Relaxed surfaces of Sc5Zr11B30HgBi (P3m1)

Miller indices refer to the conventional cell with roughly a = 3.2 Å, c = 61.0 Å. A slab's termination, or an adsorbate's site, needn't be the most stable one. Unless it was free, the lattice is the bulk crystal's, which may come from another functional.

A (01-11) slab (120 B, 4 Bi, 4 Hg, 20 Sc and 44 Zr atoms), relaxed in r2SCAN with the first 87 atoms held:
192
Lattice="3.1717 0 0 -1.5859 61.1666 0 0 0 28.481" pbc="T T F"
Zr 0 16.147 11.835
B 1.586 36.564 11.834
B 0 57.82 11.795
Sc 0 12.605 11.995
Bi 1.586 32.277 12.027
B 0 54.27 11.955
B 0 50.763 12.112
Zr 0 9.063 12.154
Hg 1.586 29.127 12.168
Zr 0 5.54 12.312
B 0 47.213 12.272
B 1.586 25.062 12.351
B 0 43.662 12.432
Sc 0 1.998 12.471
B 1.586 21.498 12.511
B 0 40.158 12.589
Zr 1.586 59.622 12.631
B 1.586 17.953 12.671
B 0 36.605 12.749
B 1.586 14.4 12.83
Zr 1.586 56.1 12.789
Sc 1.586 52.557 12.948
B 1.586 10.893 12.988
B 1.586 7.343 13.148
Zr 1.586 49.015 13.107
B 1.586 3.792 13.307
B 0 25.11 13.266
Zr 1.586 45.493 13.266
B 0 21.54 13.426
Sc 1.586 41.956 13.425
B 1.586 0.286 13.465
B 0 17.995 13.585
Zr 1.586 38.412 13.584
B 0 57.902 13.625
B 0 14.441 13.745
Zr 1.586 34.937 13.74
B 0 54.352 13.784
B 0 10.934 13.903
B 0 50.846 13.942
B 0 7.384 14.062
Sc 1.586 26.806 14.106
B 0 47.296 14.101
B 0 3.833 14.222
Zr 1.586 23.358 14.261
B 0 43.745 14.261
B 0 0.327 14.38
Zr 1.586 19.803 14.421
B 0 40.239 14.419
B 1.586 57.944 14.539
Zr 1.586 16.27 14.579
B 0 36.687 14.578
Sc 1.586 12.729 14.739
B 1.586 54.393 14.699
Bi 0 32.4 14.771
Zr 1.586 9.186 14.898
Hg 0 29.25 14.913
B 1.586 50.886 14.856
B 1.586 47.336 15.016
Zr 1.586 5.664 15.056
B 0 25.185 15.095
Sc 1.586 2.122 15.215
B 1.586 43.785 15.176
B 0 21.621 15.255
B 1.586 40.282 15.333
B 0 18.077 15.415
Zr 0 59.746 15.375
B 1.586 36.728 15.493
Zr 0 56.223 15.533
B 0 14.524 15.574
B 0 11.017 15.732
Sc 0 52.681 15.692
B 0 7.466 15.892
Zr 0 49.138 15.852
B 1.586 25.233 16.01
Zr 0 45.616 16.01
B 0 3.915 16.051
B 0 0.409 16.209
B 1.586 21.663 16.17
Sc 0 42.079 16.169
B 1.586 18.118 16.329
Zr 0 38.536 16.328
B 1.586 58.026 16.369
B 1.586 14.565 16.489
Zr 0 35.061 16.484
B 1.586 54.475 16.528
B 1.586 11.058 16.647
B 1.586 50.969 16.686
B 1.586 10.677 7.898
B 1.586 0.137 8.356
B 0 10.688 8.369
B 0 57.616 8.48
B 0 0.166 8.841
B 0 50.614 8.849
Zr 1.586 19.555 9.009
B 1.586 57.62 8.982
Zr 1.586 16.037 9.182
Sc 1.586 12.563 9.297
B 0 40.031 9.319
B 1.586 50.629 9.323
Zr 1.586 8.901 9.449
Zr 1.586 5.416 9.666
Sc 1.586 1.991 9.787
B 0 21.172 9.839
B 1.586 40.038 9.796
B 0 17.822 9.946
Zr 0 59.498 9.878
B 0 25.006 9.986
B 0 14.323 10.125
Zr 0 55.918 10.1
B 0 10.778 10.246
Sc 0 52.49 10.254
B 0 7.187 10.43
Zr 0 48.849 10.403
B 1.586 24.995 10.469
B 0 3.722 10.612
B 1.586 21.341 10.625
Zr 0 45.36 10.622
B 0 0.21 10.726
Sc 0 41.898 10.726
B 1.586 17.871 10.834
Zr 0 38.262 10.878
B 1.586 57.749 10.88
B 1.586 14.349 11.01
B 1.586 10.805 11.149
Zr 0 34.802 11.081
B 1.586 54.224 11.096
B 1.586 50.725 11.204
B 1.586 7.243 11.318
Sc 0 26.759 11.413
B 1.586 47.137 11.384
B 1.586 3.748 11.495
Zr 0 23.159 11.471
B 1.586 0.23 11.629
B 1.586 43.66 11.554
Zr 0 19.638 11.72
B 1.586 40.129 11.677
B 1.586 7.537 16.806
Sc 0 26.93 16.907
B 1.586 47.446 16.867
B 1.586 3.919 16.959
Zr 0 23.515 16.954
B 1.586 43.852 17.01
B 1.586 0.407 17.082
B 1.586 40.355 17.128
Zr 0 20.004 17.192
Zr 0 16.38 17.32
B 0 58.1 17.256
Sc 0 12.77 17.43
B 1.586 36.809 17.363
B 0 54.514 17.437
B 0 51.016 17.545
Zr 0 9.361 17.592
Hg 1.586 29.326 17.697
Zr 0 5.792 17.808
Bi 1.586 32.479 17.807
B 0 47.502 17.771
Sc 0 2.145 17.906
B 1.586 25.27 17.866
B 0 43.872 17.915
B 1.586 21.803 18.033
B 0 40.391 18.003
Zr 1.586 59.873 18.018
B 1.586 18.233 18.241
Zr 1.586 56.389 18.237
B 0 36.847 18.269
B 1.586 14.584 18.377
Sc 1.586 52.75 18.386
Zr 1.586 49.33 18.548
B 1.586 7.663 18.708
B 0 25.342 18.745
B 1.586 3.965 18.847
B 0 18.234 18.752
B 0 21.972 18.823
Sc 1.586 42.103 18.847
Zr 1.586 45.752 18.765
B 0 14.61 18.869
Zr 1.586 38.705 19.023
B 0 7.667 19.212
B 0 3.996 19.335
B 0 54.61 19.318
Zr 1.586 35.17 19.385
Zr 1.586 23.551 19.666
Sc 1.586 26.989 19.654
B 0 47.628 19.668
B 0 43.919 19.803
B 1.586 54.625 19.792
B 0 37.015 20.162
B 1.586 47.631 20.17
B 1.586 43.952 20.29
Hg 0 29.487 20.601
B 1.586 37.053 20.67
Bi 0 32.83 20.875

A (10-14) slab (120 B, 4 Bi, 4 Hg, 20 Sc and 44 Zr atoms), relaxed in r2SCAN with the first 127 atoms held:
192
Lattice="3.1717 0 0 0 62.0849 0 0 0 30.6341" pbc="T T F"
Zr 0 18.173 11.691
B 1.586 23.604 11.737
B 0 38.916 11.7
Zr 1.586 3.757 11.89
B 0 9.152 11.93
B 0 60.462 11.853
B 1.586 46.029 12.048
Bi 0 30.868 12.113
Sc 0 51.416 12.087
B 1.586 56.803 12.125
B 1.586 16.27 12.279
Zr 0 21.675 12.321
Zr 1.586 36.994 12.284
B 0 1.832 12.474
Zr 1.586 7.227 12.514
B 0 12.607 12.551
B 1.586 49.527 12.677
Zr 0 54.906 12.714
B 1.586 60.301 12.754
B 1.586 19.762 12.907
Sc 0 25.072 12.932
B 0 35.091 12.872
Sc 1.586 40.484 12.912
B 0 45.867 12.949
B 0 5.33 13.103
Sc 1.586 10.718 13.141
B 0 16.108 13.18
B 1.586 52.981 13.298
Zr 0 58.376 13.338
B 1.586 1.67 13.375
B 1.586 23.273 13.538
B 0 38.591 13.502
Zr 1.586 43.97 13.539
B 0 49.364 13.578
B 0 8.828 13.732
Zr 1.586 14.206 13.769
B 0 19.601 13.808
B 1.586 34.929 13.774
B 1.586 56.479 13.927
B 1.586 5.168 14.004
Sc 0 61.866 13.966
B 0 42.044 14.123
Zr 1.586 47.439 14.162
B 0 52.819 14.199
Hg 1.586 27.278 14.258
B 0 12.283 14.353
Zr 1.586 17.687 14.394
B 0 23.118 14.441
Zr 0 33.084 14.372
B 1.586 38.43 14.403
Zr 0 3.271 14.593
B 1.586 8.666 14.633
B 1.586 59.976 14.556
Bi 1.586 30.382 14.816
B 0 45.543 14.752
Sc 1.586 50.929 14.79
B 0 56.317 14.828
B 0 15.784 14.982
Zr 1.586 21.189 15.024
Zr 0 36.507 14.988
B 1.586 41.882 15.024
B 1.586 1.346 15.177
Zr 0 6.741 15.217
B 1.586 12.121 15.254
B 0 49.04 15.381
Zr 1.586 54.419 15.418
B 0 59.815 15.457
B 0 19.276 15.61
Sc 1.586 24.586 15.635
B 1.586 34.605 15.576
Sc 0 39.998 15.615
B 1.586 45.38 15.653
B 1.586 4.844 15.806
Sc 0 10.232 15.845
B 1.586 15.622 15.884
B 0 52.495 16.002
Zr 1.586 57.89 16.042
B 0 1.184 16.078
B 0 22.787 16.242
B 1.586 38.104 16.205
Zr 0 43.483 16.242
B 1.586 48.878 16.282
B 1.586 8.342 16.435
Zr 0 13.72 16.472
B 1.586 19.115 16.512
B 0 34.443 16.477
B 0 55.993 16.631
B 0 4.682 16.707
Sc 1.586 61.38 16.669
B 1.586 41.558 16.826
Zr 0 46.953 16.866
B 1.586 52.333 16.903
Hg 0 26.792 16.962
B 1.586 11.797 17.057
Zr 0 17.201 17.098
B 1.586 22.632 17.144
Zr 1.586 32.598 17.076
B 0 37.944 17.107
Zr 1.586 2.785 17.297
B 0 8.18 17.336
B 0 59.49 17.26
Bi 0 29.896 17.52
B 1.586 45.057 17.455
Sc 0 50.443 17.493
B 1.586 55.831 17.532
B 1.586 15.298 17.686
Zr 0 20.703 17.728
Zr 1.586 36.021 17.691
B 0 41.396 17.727
B 0 0.86 17.881
Zr 1.586 6.255 17.921
B 0 11.635 17.958
B 1.586 48.554 18.084
Zr 0 53.933 18.121
B 1.586 59.329 18.161
Sc 0 24.1 18.338
B 0 34.119 18.279
Sc 1.586 39.512 18.319
B 0 44.894 18.356
B 0 4.358 18.51
Sc 1.586 9.745 18.548
B 0 15.136 18.587
B 1.586 52.009 18.705
Zr 0 57.404 18.745
B 1.586 0.698 18.782
B 0 37.618 18.909
Zr 1.586 42.997 18.945
B 1.586 20.586 7.813
B 0 20.474 8.295
B 1.586 24.239 8.518
B 0 9.722 8.715
Zr 1.586 18.504 8.996
B 0 24.148 9.002
B 1.586 9.635 9.168
B 1.586 60.857 9.533
Zr 1.586 22.144 9.597
B 0 16.801 9.689
Zr 0 7.604 9.827
B 0 60.774 9.986
B 0 20.184 10.167
Sc 1.586 25.651 10.296
B 0 49.88 10.328
B 1.586 16.549 10.439
B 1.586 5.883 10.497
Sc 0 11.266 10.498
Zr 1.586 58.744 10.655
B 0 23.788 10.845
B 1.586 49.805 10.791
B 1.586 9.307 11.031
Zr 0 14.71 11.097
B 1.586 20.045 11.068
B 0 5.617 11.247
B 1.586 39.01 11.163
Sc 1.586 0.318 11.314
B 0 57.037 11.343
Hg 0 27.885 11.405
Zr 0 47.784 11.462
B 1.586 12.78 11.701
Zr 1.586 33.537 11.753
B 0 48.382 18.935
Zr 1.586 13.374 19.173
B 1.586 33.942 19.191
B 1.586 4.124 19.292
Sc 0 60.843 19.321
B 1.586 55.544 19.388
B 0 41.1 19.548
Zr 1.586 46.453 19.535
B 0 51.853 19.603
B 0 11.358 19.843
Hg 1.586 26.299 19.822
B 1.586 37.469 19.759
Zr 0 32.025 19.872
Zr 0 2.417 19.98
Sc 1.586 49.897 20.137
B 0 55.278 20.138
B 0 44.61 20.207
B 1.586 11.282 20.307
Zr 0 35.579 20.353
B 1.586 40.93 20.437
B 1.586 0.387 20.648
Bi 1.586 29.423 20.743
Zr 1.586 53.557 20.808
Sc 0 38.989 20.966
B 1.586 44.351 20.958
B 0 0.303 21.102
B 1.586 33.658 21.062
B 0 51.526 21.467
B 0 33.57 21.556
Zr 0 42.637 21.638
B 1.586 51.44 21.92
B 1.586 40.606 22.303
B 0 40.521 22.756
